Relaxed structures from a DFT study of the gas-phase reaction Ru(cymene) + Si(OH)4 → RuH(OSi(OH)3)(cymene); second reactant: a molecular model of a silanol, in a model with no Si-H, surface modeled: silica, cymene: p-cymene

They can include metastable forms and fragments. Learned potentials proposed many of the starting structures.

A free molecule (10 C, 18 H, 4 O, 1 Ru and 1 Si atoms, singlet), relaxed in ωB97X-D3(BJ):
34
pbc="F F F"
Ru 0.592 1.202 0.272
C 3.163 1.844 -1.643
H 3.851 1.354 -2.35
H 3.758 2.363 -0.878
H 2.579 2.596 -2.193
C 2.252 0.825 -1.016
C 1.009 0.476 -1.637
H 0.702 0.998 -2.545
C 0.158 -0.559 -1.115
H -0.773 -0.799 -1.63
C 0.408 -1.083 0.151
C -0.566 -2.029 0.827
H -1.441 -2.099 0.163
C -1.053 -1.483 2.174
H -0.239 -1.429 2.914
H -1.479 -0.476 2.054
H -1.83 -2.144 2.59
C 0.06 -3.422 0.97
H 0.374 -3.823 -0.007
H -0.662 -4.126 1.413
H 0.947 -3.395 1.625
C 1.568 -0.594 0.86
H 1.733 -0.907 1.893
C 2.533 0.247 0.247
H 3.408 0.57 0.813
H 1.198 2.614 0.735
O -1.175 2.072 0.401
Si -2.434 1.651 -0.486
O -2.004 1.673 -2.082
H -2.736 1.523 -2.689
O -3.718 2.644 -0.187
H -3.47 3.522 0.12
O -3.027 0.124 -0.231
H -3.686 0.071 0.468

The reactants' complex (10 C, 18 H, 4 O, 1 Ru and 1 Si atoms, triplet), relaxed in ωB97X-D3(BJ):
34
pbc="F F F"
Ru -1.031 0.584 0.266
C -0.896 1.895 -2.951
H -1.904 2.327 -2.872
H -0.16 2.7 -2.801
H -0.767 1.528 -3.984
C -0.704 0.77 -1.962
C -1.774 -0.125 -1.658
H -2.758 0.043 -2.104
C -1.574 -1.238 -0.791
H -2.41 -1.906 -0.57
C -0.311 -1.469 -0.17
C -0.108 -2.67 0.737
H -1.114 -3.001 1.046
C 0.677 -2.332 2.007
H 0.711 -3.201 2.684
H 1.72 -2.058 1.78
H 0.212 -1.49 2.543
C 0.551 -3.817 -0.041
H -0.036 -4.079 -0.936
H 0.644 -4.718 0.586
H 1.562 -3.53 -0.376
C 0.76 -0.583 -0.488
H 1.756 -0.764 -0.072
C 0.564 0.517 -1.369
H 1.402 1.186 -1.585
O 0.386 3.67 -0.004
H -0.066 3.078 -0.622
Si 0.688 2.949 1.424
O -0.688 2.122 1.909
H -1.468 2.658 2.088
O 1.887 1.85 1.492
H 1.62 0.983 1.151
O 1.03 4.167 2.448
H 1.597 3.949 3.194
